Relaxed crystal structures

Sr2Ru2GeN (Immm), relaxed in r2SCAN:
{"group": "Immm", "cell": {"a": 3.983, "b": 6.603, "c": 9.593}, "sites": [["Sr", "4i", 0, 0, 0.3073], ["Ru", "4g", 0, 0.2167, 0], ["Ge", "2b", 0, 0.5, 0.5], ["N", "2d", 0.5, 0, 0.5]]}

Sr2N (R-3m), relaxed in r2SCAN:
{"group": "R-3m", "cell": {"a": 3.835, "c": 21.046}, "sites": [["Sr", "6c", 0, 0, 0.2686], ["N", "3a", 0, 0, 0]]}

SrGe2N2 (P-3m1), relaxed in r2SCAN:
{"group": "P-3m1", "cell": {"a": 3.25, "c": 9.167}, "sites": [["Sr", "1a", 0, 0, 0], ["N", "2d", "1/3", "2/3", 0.1908], ["Ge", "2d", "2/3", "1/3", 0.3074]]}

Sr3N2 (P-3m1), relaxed in r2SCAN:
{"group": "P-3m1", "cell": {"a": 3.895, "c": 9.557}, "sites": [["Sr", "1a", 0, 0, 0], ["Sr", "2d", "1/3", "2/3", 0.7107], ["N", "2d", "1/3", "2/3", 0.1775]]}

Sr2RuN2 (I4/mmm), relaxed in r2SCAN:
{"group": "I4/mmm", "cell": {"a": 3.905, "c": 12.606}, "sites": [["Sr", "4e", 0, 0, 0.3579], ["Ru", "2a", 0, 0, 0], ["N", "4e", 0, 0, 0.1441]]}

SrRuN2 (P4/mmm), relaxed in r2SCAN:
{"group": "P4/mmm", "cell": {"a": 3.854, "c": 3.884}, "sites": [["Sr", "1d", 0.5, 0.5, 0.5], ["Ru", "1a", 0, 0, 0], ["N", "2f", 0, 0.5, 0]]}

SrN (Fm-3m), relaxed in r2SCAN:
{"group": "Fm-3m", "cell": {"a": 5.352}, "sites": [["Sr", "4a", 0, 0, 0], ["N", "4b", 0.5, 0.5, 0.5]]}
